Relaxed crystal structures

K3Pb4O6 (R3), relaxed in r2SCAN:
{"group": "R3", "cell": {"a": 11.988, "c": 7.369}, "sites": [["Pb", "3a", 0, 0, 0.986], ["Pb", "9b", 0.1708, 0.3395, 0.3083], ["K", "9b", 0.8632, 0.1784, 0.1571], ["O", "9b", 0.116, 0.1879, 0.1041], ["O", "9b", 0.2357, 0.9808, 0.5059]]}

Cs3Pb4O6 (R3), relaxed in r2SCAN:
{"group": "R3", "cell": {"a": 13.09, "c": 7.87}, "sites": [["Pb", "3a", 0, 0, 0.016], ["Pb", "9b", 0.1452, 0.324, 0.2838], ["Cs", "9b", 0.8394, 0.1704, 0.126], ["O", "9b", 0.0995, 0.1762, 0.1095], ["O", "9b", 0.2586, 0.9997, 0.4592]]}

PbBiO4 (P4/mmm), relaxed in r2SCAN:
{"group": "P4/mmm", "cell": {"a": 3.802, "c": 5.399}, "sites": [["Pb", "1a", 0, 0, 0], ["Bi", "1d", 0.5, 0.5, 0.5], ["O", "4i", 0, 0.5, 0.2462]]}

PbBiO4 (Cmmm), relaxed in r2SCAN:
{"group": "Cmmm", "cell": {"a": 7.116, "b": 7.135, "c": 3.479}, "sites": [["Pb", "2a", 0, 0, 0], ["Bi", "2c", 0.5, 0, 0.5], ["O", "4g", 0.3084, 0, 0], ["O", "4j", 0, 0.1908, 0.5]]}

Pb2BiO6 (P42/mnm), relaxed in r2SCAN:
{"group": "P4_2/mnm", "cell": {"a": 5.029, "c": 10.334}, "sites": [["Bi", "2a", 0, 0, 0], ["Pb", "4e", 0, 0, 0.3335], ["O", "4f", 0.306, 0.306, 0], ["O", "8j", 0.3076, 0.3076, 0.3344]]}

NaPb2O4 (Fd-3m), relaxed in r2SCAN:
{"group": "Fd-3m", "origin": 2, "cell": {"a": 9.696}, "sites": [["Na", "8a", 0.125, 0.125, 0.125], ["Pb", "16d", 0.5, 0.5, 0.5], ["O", "32e", 0.2669, 0.2669, 0.2669]]}

Cs5Pb6O9 (C2/m), relaxed in r2SCAN:
{"group": "C2/m", "cell": {"a": 11.243, "b": 19.482, "c": 6.457, "beta": 125.4}, "sites": [["Cs", "4g", 0, 0.3333, 0], ["Cs", "2d", 0, 0.5, 0.5], ["Cs", "4h", 0, 0.163, 0.5], ["Pb", "4i", 0.7358, 0, 0.2011], ["Pb", "8j", 0.7325, 0.3342, 0.2011], ["O", "4g", 0, 0.1744, 0], ["O", "2b", 0, 0.5, 0], ["O", "8j", 0.2616, 0.0872, 0.0012], ["O", "4e", 0.25, 0.25, 0]]}

Rb5Pb6O9 (C2/m), relaxed in r2SCAN:
{"group": "C2/m", "cell": {"a": 11.05, "b": 19.157, "c": 6.131, "beta": 127.01}, "sites": [["Rb", "4g", 0, 0.3335, 0], ["Rb", "2d", 0, 0.5, 0.5], ["Rb", "4h", 0, 0.1646, 0.5], ["Pb", "4i", 0.7432, 0, 0.227], ["Pb", "8j", 0.7397, 0.3344, 0.2199], ["O", "4g", 0, 0.1776, 0], ["O", "2b", 0, 0.5, 0], ["O", "8j", 0.2629, 0.0884, -0.0051], ["O", "4e", 0.25, 0.25, 0]]}
